Relaxed crystal structures

Ra3SiO (Pnma), relaxed in HSE06:
{"group": "Pnma", "cell": {"a": 7.934, "b": 11.054, "c": 7.734}, "sites": [["Ra", "4c", 0.0196, 0.25, 0.0794], ["Ra", "8d", 0.2052, 0.0419, 0.7069], ["Si", "4c", 0.4521, 0.25, 0.9866], ["O", "4a", 0, 0, 0]]}

Ba3GeO (Pnma), relaxed in HSE06:
{"group": "Pnma", "cell": {"a": 7.638, "b": 10.772, "c": 7.549}, "sites": [["Ba", "4c", 0.0163, 0.25, 0.0741], ["Ba", "8d", 0.2155, 0.0387, 0.7147], ["Ge", "4c", 0.4683, 0.25, 0.9894], ["O", "4a", 0, 0, 0]]}

Ba3SnO (Imma), relaxed in HSE06:
{"group": "Imma", "cell": {"a": 7.728, "b": 10.928, "c": 7.738}, "sites": [["Ba", "4e", 0, 0.25, 0.0249], ["Ba", "8g", 0.25, 0.5126, 0.25], ["Sn", "4e", 0, 0.25, 0.5003], ["O", "4a", 0, 0, 0]]}

Ca3GeO (Pnma), relaxed in HSE06:
{"group": "Pnma", "cell": {"a": 6.667, "b": 9.437, "c": 6.688}, "sites": [["Ca", "4c", -0.0012, 0.25, 0.0364], ["Ca", "8d", 0.2388, 0.5184, 0.2613], ["Ge", "4c", 0.0052, 0.25, 0.501], ["O", "4a", 0, 0, 0]]}
